Relaxed structures from a DFT study of a Ga dangling bond (backed by two As and one O) near the interface of Al2O3 on Ga-terminated GaAs(001)

They can include metastable forms and reference structures, such as a clean host or a free molecule. Learned potentials proposed many of the starting structures, and made any amorphous part.

A reaction's end (Al56As48Ga56H3O96, net moment 1 μB), relaxed in HSE06:
259
Lattice="11.3358 0 0 0 11.3358 0 -0.0466 0.1965 31.2178" pbc="T T T"
O 1.443 3.523 0.045
Ga 8.645 8.715 0.102
Ga 2.555 8.816 0.244
Ga 8.163 2.817 0.315
Ga 5.806 5.526 0.306
Ga 5.261 0.467 0.472
Ga 0.353 11.216 0.64
Ga 2.83 2.806 0.975
As 9.868 4.303 1.398
As 1.241 7.128 1.46
As 7.095 7.267 1.489
As 4.123 10.036 1.703
As 9.863 10.062 1.729
As 6.944 1.469 1.867
As 4.29 4.448 1.87
As 1.464 1.308 2.211
Ga 8.482 5.729 2.911
Ga 5.618 8.574 3.006
Ga 11.174 2.927 3.077
Ga 2.699 5.872 3.067
Ga 11.295 8.512 3.054
Ga 8.436 0.064 3.221
Ga 5.647 2.983 3.292
Ga 2.924 11.242 3.445
As 1.338 4.343 4.468
As 7.12 4.418 4.545
As 9.852 7.112 4.459
As 4.189 7.208 4.5
As 7.002 9.943 4.536
As 9.839 1.511 4.59
As 1.332 9.863 4.624
As 4.26 1.51 4.681
Ga 11.28 5.737 5.924
Ga 5.609 5.776 5.92
Ga 8.447 8.523 5.927
Ga 11.268 0.045 5.96
Ga 5.671 0.06 6.034
Ga 2.736 2.94 5.966
Ga 8.444 2.935 5.99
Ga 2.787 8.521 6.024
As 1.343 1.478 7.373
As 7.059 1.508 7.421
As 4.203 4.345 7.35
As 9.872 4.337 7.382
As 1.348 7.121 7.403
As 7.018 7.151 7.381
As 4.195 9.986 7.397
As 9.86 9.954 7.358
Ga 2.772 0.068 8.804
Ga 8.48 0.058 8.784
Ga 5.59 2.915 8.796
Ga 11.261 2.895 8.789
Ga 2.794 5.733 8.794
Ga 8.437 5.73 8.8
Ga 5.614 8.577 8.807
Ga 11.273 8.564 8.807
As 4.191 1.482 10.212
As 9.865 1.466 10.227
As 1.364 4.31 10.169
As 7.015 4.317 10.23
As 4.181 7.176 10.223
As 9.838 7.159 10.215
As 1.36 9.984 10.239
As 7.05 10.002 10.192
Ga 8.403 2.847 11.638
Ga 2.743 2.893 11.589
Ga 11.298 5.742 11.564
Ga 5.61 5.775 11.63
Ga 8.43 8.585 11.629
Ga 5.637 11.402 11.607
Ga 11.294 0.079 11.665
Ga 2.775 8.575 11.691
As 9.892 4.295 12.934
As 4.142 4.332 12.96
As 6.989 1.444 13.112
As 1.375 1.517 13.073
As 1.325 7.111 13.06
As 6.978 7.239 13.064
As 4.254 10.018 13.056
As 9.875 9.962 13.059
Ga 8.484 5.744 14.248
Ga 2.887 0.149 14.445
Ga 5.481 2.933 14.406
Ga 11.269 2.969 14.447
Ga 2.773 5.687 14.453
Ga 11.304 8.576 14.501
Ga 8.43 11.3 14.497
Ga 5.537 8.594 14.609
As 6.984 4.43 15.582
As 9.862 1.478 15.803
As 9.826 7.038 15.823
As 1.578 9.954 15.783
As 3.993 7.175 15.911
As 4.113 1.639 15.998
As 1.349 4.306 15.959
As 7.08 9.946 16.087
Ga 8.213 2.879 16.894
Ga 0.219 0.187 16.969
Ga 5.616 5.805 17.054
Ga 5.812 0.391 17.227
Ga 0.152 5.976 17.315
Ga 8.195 8.019 17.338
Ga 2.371 2.718 17.602
Ga 2.641 8.573 17.679
O 6.985 1.774 17.896
O 0.896 7.677 17.9
O 6.658 7.153 17.953
H 5.027 4.727 18.054
O 1.286 1.23 18.179
O 11.162 10.41 18.428
O 8.695 3.687 18.456
O 4.31 8.395 18.645
O 4.793 11.216 18.692
O 9.42 8.013 18.85
Al 11.098 8.703 18.796
O 11.239 5.085 18.916
O 2.81 3.884 19.001
O 2.314 9.977 19.212
Al 7.537 2.443 19.5
Al 5.81 7.621 19.535
Al 1.118 11.287 19.541
Al 10.014 3.882 19.676
Al 4.011 9.748 19.786
Al 5.209 0.78 20.103
O 6.379 3.783 20.083
Al 4.384 4.045 20.06
Al 1.37 4.753 20.103
O 4.931 6.063 20.21
O 6.917 0.753 20.322
O 9.121 2.313 20.315
O 0.328 3.174 20.335
O 1.889 6.589 20.271
O 7.338 6.92 20.399
O 6.063 9.305 20.451
Al 8.875 7.697 20.566
O -0.022 8.596 20.571
O 4.349 2.227 20.67
Al 7.21 5.212 20.806
O 10.896 11.285 20.773
O 9.027 4.921 20.855
O 1.853 0.887 20.981
Al 3.474 6.683 21.03
O 8.733 9.378 21.091
O 3.827 8.438 21.16
Al 7.326 10.504 21.202
O 4.272 11.017 21.18
Al 9.73 1.125 21.345
O 3.106 4.663 21.266
Al 0.581 7.076 21.385
Al 0.889 2.204 21.642
O 0.298 5.303 21.628
Al 10.399 9.797 21.568
Al 3.383 1.191 21.802
O 9.882 7.15 22.032
O 8.562 0.246 22.227
Al 5.026 9.268 22.23
Al 9.984 5.28 22.37
O 6.742 5.218 22.527
O 10.76 1.856 22.604
O 2.162 2.749 22.781
O 6.468 10.327 22.84
O 3.547 6.552 22.908
Al 2.994 4.489 23.016
O 1.057 7.694 22.988
O 6.03 7.872 23.047
O 6.675 2.132 23.261
O 9.016 3.875 23.315
Al 5.382 6.189 23.345
O 10.734 9.677 23.305
O 3.985 0.878 23.445
Al 7.224 3.817 23.513
O 4.627 4.384 23.644
O 3.727 9.414 23.583
Al 7.65 0.355 23.747
Al 10.658 7.637 23.792
Al 2.651 7.932 23.763
Al 9.829 2.466 23.98
O 10.636 5.843 23.997
Al 7.125 8.868 24.09
O 1.482 0.675 24.202
Al 5.332 1.647 24.263
Al 0.379 10.662 24.434
Al 3.079 10.904 24.422
Al 1.531 2.562 24.548
O 2.024 4.442 24.525
O 8.229 10.201 24.568
O 8.765 7.821 24.668
O 8.752 1.409 24.83
O 11.157 3.087 24.929
O 1.763 9.698 24.982
O 5.273 6.292 25.103
O 6.412 0.512 25.195
O 6.809 4.237 25.16
Al 4.996 4.469 25.444
Al 10.862 4.808 25.353
O 2.318 7.197 25.44
O 4.685 2.662 25.522
O 11.021 8.19 25.534
Al 9.485 9.391 25.464
O 6.103 8.956 25.626
O 10.608 10.789 25.786
O 3.985 11.39 25.908
Al 2.237 5.473 25.963
Al 1.332 8.48 26.198
O 2.024 2.259 26.281
O 9.389 5.141 26.293
Al 5.642 10.532 26.347
Al 7.778 1.164 26.397
Al 5.834 7.341 26.363
Al 8.96 7.112 26.465
Al 3.698 1.72 26.571
Al 7.603 4.594 26.709
O 3.709 4.884 26.683
O 0.622 5.242 26.687
O 7.34 6.528 26.817
O 7.89 2.79 27.036
O 8.889 8.934 27.067
Al 10.521 11.084 27.513
O 4.574 7.24 27.602
O 6.678 11.503 27.589
Al 0.85 2.29 27.661
O 2.071 9.044 27.72
O 9.066 0.698 27.773
O 6.032 4.561 27.786
O 4.838 9.849 27.835
O 10.677 3.175 27.93
O 9.975 6.935 27.934
O 0.668 0.567 27.984
Al 10.442 5.2 28.025
O 4.384 1.684 28.172
Al 4.495 5.548 28.306
Al 9.018 2.7 28.384
Al 3.722 8.578 28.37
O 11.01 9.726 28.501
O 8.623 4.541 28.688
Al 9.664 8.566 28.711
Al 4.856 11.338 28.737
O 1.931 2.851 28.904
Al 1.416 10.391 28.899
O 3.021 11.314 29.217
Al 7.707 11.473 29.177
Al 6.962 4.906 29.262
O 3.14 5.271 29.333
Al 3.15 1.738 29.46
O 0.147 5.352 29.505
Al 1.698 4.485 29.738
O 5.732 6.098 29.717
O 8.422 9.894 29.678
O 8.471 1.866 29.912
O 3.447 8.512 30.036
O 6.032 11.507 30.052
O 9.747 7.774 30.377
H 10.196 1.744 30.477
O 11.145 1.617 30.691
O 1.185 10.242 30.712
H 0.293 2.482 30.931
O 6.894 4.228 30.876
O 3.897 1.929 31.022
Ga 10.79 6.29 31.047

A reaction's end (Al56As48Ga56H3O96, net moment 1 μB), relaxed in HSE06:
259
Lattice="11.3358 0 0 0 11.3358 0 -0.0466 0.1965 31.2178" pbc="T T T"
Ga 8.117 2.546 0.085
Ga 8.659 8.701 0.133
O 1.718 4.053 0.206
Ga 2.594 8.838 0.221
H 9.633 2.956 0.271
Ga 5.865 5.471 0.336
Ga 0.203 11.206 0.406
Ga 5.239 0.452 0.463
Ga 2.874 2.914 0.957
As 1.295 7.187 1.482
As 7.06 7.3 1.495
As 10.032 4.666 1.696
As 4.081 10.082 1.726
As 9.875 10.053 1.741
As 6.939 1.468 1.846
As 4.376 4.456 1.94
As 1.353 1.381 1.969
Ga 2.723 5.872 3.046
Ga 8.442 5.916 3.05
Ga 5.607 8.645 3.01
Ga 11.276 3.018 3.098
Ga 11.31 8.559 3.064
Ga 8.441 0.079 3.181
Ga 2.805 0.052 3.342
Ga 5.714 2.996 3.315
As 9.84 1.591 4.516
As 1.387 4.402 4.516
As 9.877 7.229 4.545
As 4.179 7.256 4.477
As 7.009 9.994 4.543
As 4.236 1.55 4.638
As 7.136 4.466 4.581
As 1.329 9.956 4.601
Ga 11.264 0.135 5.927
Ga 5.602 5.83 5.917
Ga 11.289 5.79 5.949
Ga 5.643 0.107 6.004
Ga 2.78 2.981 5.985
Ga 8.479 2.987 5.991
Ga 2.793 8.604 5.992
Ga 8.452 8.619 5.976
As 1.353 1.53 7.366
As 7.054 1.557 7.386
As 4.216 4.405 7.363
As 9.892 4.379 7.396
As 1.367 7.194 7.39
As 7.017 7.205 7.379
As 4.202 10.033 7.395
As 9.867 10.059 7.365
Ga 2.773 0.11 8.797
Ga 8.469 0.131 8.789
Ga 11.278 2.937 8.8
Ga 5.611 2.967 8.79
Ga 2.798 5.795 8.794
Ga 8.436 5.774 8.793
Ga 5.615 8.622 8.811
Ga 11.287 8.638 8.792
As 4.202 1.529 10.191
As 9.869 1.516 10.232
As 1.377 4.36 10.165
As 7.028 4.361 10.231
As 4.188 7.221 10.229
As 9.848 7.213 10.184
As 1.37 10.032 10.242
As 7.054 10.049 10.185
Ga 5.639 0.11 11.6
Ga 2.756 2.934 11.581
Ga 8.411 2.891 11.648
Ga 5.615 5.811 11.632
Ga 11.299 5.79 11.551
Ga 8.439 8.627 11.618
Ga 11.294 0.118 11.668
Ga 2.778 8.614 11.696
As 9.905 4.337 12.929
As 4.152 4.363 12.958
As 4.261 10.057 13.048
As 6.995 1.477 13.109
As 1.384 1.553 13.063
As 1.328 7.144 13.055
As 6.991 7.274 13.053
As 9.881 9.993 13.056
Ga 8.491 5.777 14.245
Ga 2.886 0.175 14.444
Ga 5.486 2.96 14.409
Ga 11.28 3.002 14.445
Ga 2.776 5.714 14.449
Ga 11.305 8.599 14.503
Ga 8.434 11.326 14.497
Ga 5.546 8.625 14.599
As 6.994 4.455 15.574
As 9.872 1.502 15.796
As 9.835 7.055 15.825
As 1.581 9.973 15.778
As 3.997 7.209 15.891
As 4.119 1.655 15.994
As 1.364 4.323 15.96
As 7.089 9.962 16.082
Ga 8.216 2.896 16.889
Ga 0.218 0.194 16.971
Ga 5.612 5.83 17.036
Ga 5.814 0.398 17.224
Ga 0.158 5.979 17.324
Ga 8.197 8.025 17.343
Ga 2.376 2.716 17.605
Ga 2.634 8.587 17.687
O 6.993 1.777 17.876
O 6.654 7.168 17.944
O 0.897 7.682 17.899
H 5.017 4.756 18.022
O 1.288 1.229 18.18
O 11.164 10.403 18.42
O 8.695 3.69 18.455
O 4.301 8.384 18.636
O 4.787 11.222 18.682
O 9.419 8 18.85
Al 11.094 8.698 18.805
O 11.243 5.074 18.916
O 2.821 3.878 18.996
O 2.317 9.974 19.207
Al 7.536 2.428 19.492
Al 5.801 7.607 19.535
Al 1.114 11.279 19.547
Al 10.018 3.868 19.675
Al 4.021 9.739 19.782
Al 5.202 0.777 20.103
O 6.372 3.767 20.068
Al 4.371 4.035 20.08
Al 1.369 4.742 20.119
O 4.907 6.043 20.212
O 6.912 0.741 20.302
O 9.125 2.291 20.295
O 0.331 3.16 20.333
O 1.871 6.583 20.279
O 7.33 6.894 20.387
O 6.059 9.293 20.422
Al 8.871 7.669 20.568
O -0.031 8.58 20.578
O 4.34 2.218 20.681
Al 7.214 5.185 20.799
O 10.891 11.26 20.767
O 9.028 4.901 20.852
O 1.845 0.876 20.987
Al 3.455 6.68 21.035
O 3.832 8.428 21.149
O 8.724 9.348 21.089
Al 7.319 10.481 21.183
O 4.269 11.005 21.17
Al 9.727 1.105 21.335
O 3.069 4.64 21.269
Al 0.56 7.057 21.402
O 0.291 5.278 21.637
Al 10.386 9.78 21.578
Al 0.884 2.197 21.652
Al 3.375 1.172 21.807
O 9.878 7.12 22.035
O 8.556 0.214 22.199
Al 5.014 9.251 22.24
Al 9.977 5.247 22.382
O 6.735 5.19 22.512
O 10.752 1.835 22.596
O 2.146 2.726 22.806
O 6.461 10.306 22.82
O 3.533 6.542 22.903
Al 2.962 4.467 23.024
O 1.043 7.661 23.007
O 6.025 7.852 23.026
O 6.656 2.102 23.243
O 9.003 3.842 23.299
Al 5.371 6.167 23.32
O 10.736 9.653 23.308
O 3.969 0.84 23.442
Al 7.213 3.783 23.498
O 4.609 4.36 23.61
O 3.712 9.389 23.586
Al 7.644 0.312 23.725
Al 10.641 7.598 23.812
Al 2.634 7.905 23.789
Al 9.823 2.442 23.976
O 10.623 5.804 24.009
Al 7.124 8.829 24.085
O 1.473 0.653 24.252
Al 5.324 1.602 24.257
Al 3.062 10.877 24.433
O 2.009 4.425 24.544
Al 0.368 10.63 24.452
Al 1.519 2.548 24.592
O 8.227 10.159 24.554
O 8.756 7.781 24.669
O 8.753 1.354 24.785
O 11.141 3.065 24.934
O 1.753 9.653 24.995
O 6.796 4.211 25.14
O 5.273 6.27 25.071
O 6.403 0.467 25.171
Al 4.991 4.436 25.395
Al 10.865 4.784 25.383
O 4.673 2.626 25.506
O 2.315 7.159 25.463
Al 9.463 9.347 25.486
O 11.005 8.134 25.558
O 6.096 8.926 25.614
O 10.595 10.727 25.794
O 3.97 11.374 25.907
Al 2.233 5.434 26.006
Al 1.316 8.434 26.216
O 2.017 2.291 26.341
O 9.383 5.114 26.308
Al 5.843 7.304 26.335
Al 5.621 10.499 26.346
Al 7.788 1.101 26.361
Al 8.948 7.059 26.489
Al 3.684 1.703 26.575
O 3.744 4.843 26.638
Al 7.594 4.533 26.702
O 0.614 5.21 26.725
O 7.324 6.469 26.808
O 7.908 2.742 26.953
O 8.862 8.867 27.076
Al 10.544 11.074 27.515
O 6.683 11.423 27.55
O 4.617 7.202 27.595
O 9.084 0.667 27.698
Al 0.841 2.252 27.745
O 6.035 4.486 27.797
O 2.051 8.969 27.756
O 4.77 9.81 27.809
O 0.749 0.492 27.891
O 10.654 3.124 27.952
O 9.914 6.878 27.998
Al 10.365 5.127 28.081
O 4.309 1.613 28.197
Al 8.989 2.552 28.34
Al 4.504 5.504 28.257
Al 3.714 8.495 28.374
O 10.976 9.696 28.503
O 8.605 4.445 28.68
Al 9.636 8.528 28.734
Al 4.726 11.247 28.774
Al 1.382 10.335 28.897
O 1.854 2.834 29.064
O 3.018 5.384 29.102
Al 7.599 11.377 29.15
Al 6.957 4.807 29.276
O 2.964 11.271 29.312
Al 3.099 1.702 29.511
O 0.07 5.321 29.578
O 8.061 1.751 29.685
O 5.69 5.968 29.744
O 8.375 9.798 29.679
Al 1.698 4.558 29.752
O 3.53 8.497 30.058
O 5.928 11.358 30.057
O 10.873 1.122 30.27
O 9.797 7.742 30.456
H 10.759 2.006 30.629
O 1.151 10.112 30.698
O 7.022 4.236 30.941
O 3.914 1.961 31.029
Ga 10.911 6.325 31.101
